Relaxed structures: P63/mmc Mg(0001) on P63/mmc LiO(0001)

4 cells of Mg(0001) on 4 of LiO(0001), with [2-1-10] along [11-20]; the film is strained by −1.3% and −1.3% in the plane and +0.8% along its normal. The learned potential PET-MAD placed the film on the substrate, for up to three pairs of terminations. DFT then relaxed up to 6 Å on each side of the interface, with the rest of the substrate held and the rest of the film rigid, and the same atoms of each slab alone.

The interface (Li40Mg20O40), relaxed in r2SCAN+rVV10:
100
Lattice="-6.2009 0 0 3.1004 -5.3701 0 0 0 44.8" pbc="T T F"
Li 1.52 -2.706 6.974
Li -0.031 -0.021 6.974
O -3.142 -3.608 7.548
O -4.692 -0.923 7.548
O 0.068 -3.545 7.704
O -1.482 -0.86 7.704
Li -1.456 -4.419 8.235
Li -3.006 -1.733 8.235
Li 1.468 -4.525 8.456
Li -0.083 -1.84 8.456
O -3.126 -3.594 9.075
O -4.676 -0.909 9.075
O 0.017 -3.571 9.23
O -1.533 -0.886 9.23
Li -3.091 -5.366 10.248
Li -4.641 -2.681 10.248
Li -1.563 -2.692 10.264
Li -3.114 -0.007 10.264
O -1.55 -4.475 11.368
O 1.55 -4.475 11.368
O -3.101 -1.79 11.368
O 0 -1.79 11.368
Li -3.101 -3.58 12.138
Li 0 -3.58 12.138
Li -4.651 -0.895 12.138
Li -1.55 -0.895 12.138
O -1.55 -4.475 12.908
O 1.55 -4.475 12.908
O -3.101 -1.79 12.908
O 0 -1.79 12.908
Li -1.55 -2.685 14.029
Li 1.55 -2.685 14.029
Li -3.1 0 14.029
Li 0 0 14.029
O -3.101 -3.58 15.15
O 0 -3.58 15.15
O -4.651 -0.895 15.15
O -1.55 -0.895 15.15
Li -1.55 -4.475 15.919
Li 1.55 -4.475 15.919
Li -3.101 -1.79 15.919
Li 0 -1.79 15.919
O -3.101 -3.58 16.689
O 0 -3.58 16.689
O -4.651 -0.895 16.689
O -1.55 -0.895 16.689
Li -1.55 -2.685 17.81
Li 1.55 -2.685 17.81
Li -3.1 0 17.81
Li 0 0 17.81
O -1.55 -4.475 18.931
O 1.55 -4.475 18.931
O -3.101 -1.79 18.931
O 0 -1.79 18.931
Li -3.101 -3.58 19.701
Li 0 -3.58 19.701
Li -4.651 -0.895 19.701
Li -1.55 -0.895 19.701
O 1.519 -4.483 20.444
O -1.563 -4.491 20.469
O -3.114 -1.789 20.46
O 0.01 -1.77 20.482
Li 2.979 -5.201 21.401
Li -4.487 -2.858 21.496
Li -2.915 -0.138 21.609
Li -1.768 -2.676 21.828
O -3.234 -3.761 22.629
O -1.955 -1.006 23.054
Li -1.805 -4.653 23.314
Li 1.486 -4.49 23.319
O -0.206 -3.683 23.447
Li -0.221 -1.674 23.523
Li -3.1 -2.372 23.78
O -5.053 -0.691 24.547
Li -3.027 -0.185 24.464
Li -1.048 -3.24 24.984
O -3.037 -2.978 25.76
Mg -3.084 -4.971 25.905
Mg -4.75 -1.965 26.038
O -1.823 -0.197 26.212
O -0.186 -2.862 26.597
Mg -1.838 -1.97 26.947
Mg -0.046 -4.646 27.217
O -4.817 -0.308 27.27
Mg -5.236 -0.511 29.135
Mg -3.663 -3.185 29.931
Mg -0.559 -3.148 30.002
Mg -2.102 -0.492 30.025
Mg -0.56 -4.954 32.551
Mg 2.54 -4.954 32.551
Mg -2.11 -2.269 32.551
Mg 0.99 -2.269 32.551
Mg -3.66 -3.166 35.162
Mg -0.56 -3.166 35.162
Mg -5.211 -0.481 35.162
Mg -2.11 -0.481 35.162
Mg -0.561 -4.954 37.795
Mg 2.539 -4.954 37.795
Mg -2.112 -2.269 37.795
Mg 0.989 -2.269 37.795

The strained slab of P63/mmc Mg(0001) alone (Mg20), relaxed in r2SCAN+rVV10:
20
Lattice="-6.2009 0 0 3.1004 -5.3701 0 0 0 24" pbc="T T F"
Mg -2.921 -3.004 6.763
Mg 0.179 -3.003 6.757
Mg -4.472 -0.321 6.765
Mg -1.371 -0.321 6.767
Mg -1.369 -3.899 9.391
Mg 1.731 -3.9 9.392
Mg -2.92 -1.215 9.399
Mg 0.18 -1.216 9.395
Mg -2.917 -3.005 11.998
Mg 0.183 -3.005 11.998
Mg -4.467 -0.32 11.998
Mg -1.367 -0.32 11.998
Mg -1.367 -3.902 14.61
Mg 1.734 -3.902 14.61
Mg -2.917 -1.217 14.61
Mg 0.183 -1.217 14.61
Mg -2.918 -3.005 17.243
Mg 0.182 -3.005 17.243
Mg -4.469 -0.32 17.243
Mg -1.368 -0.32 17.243
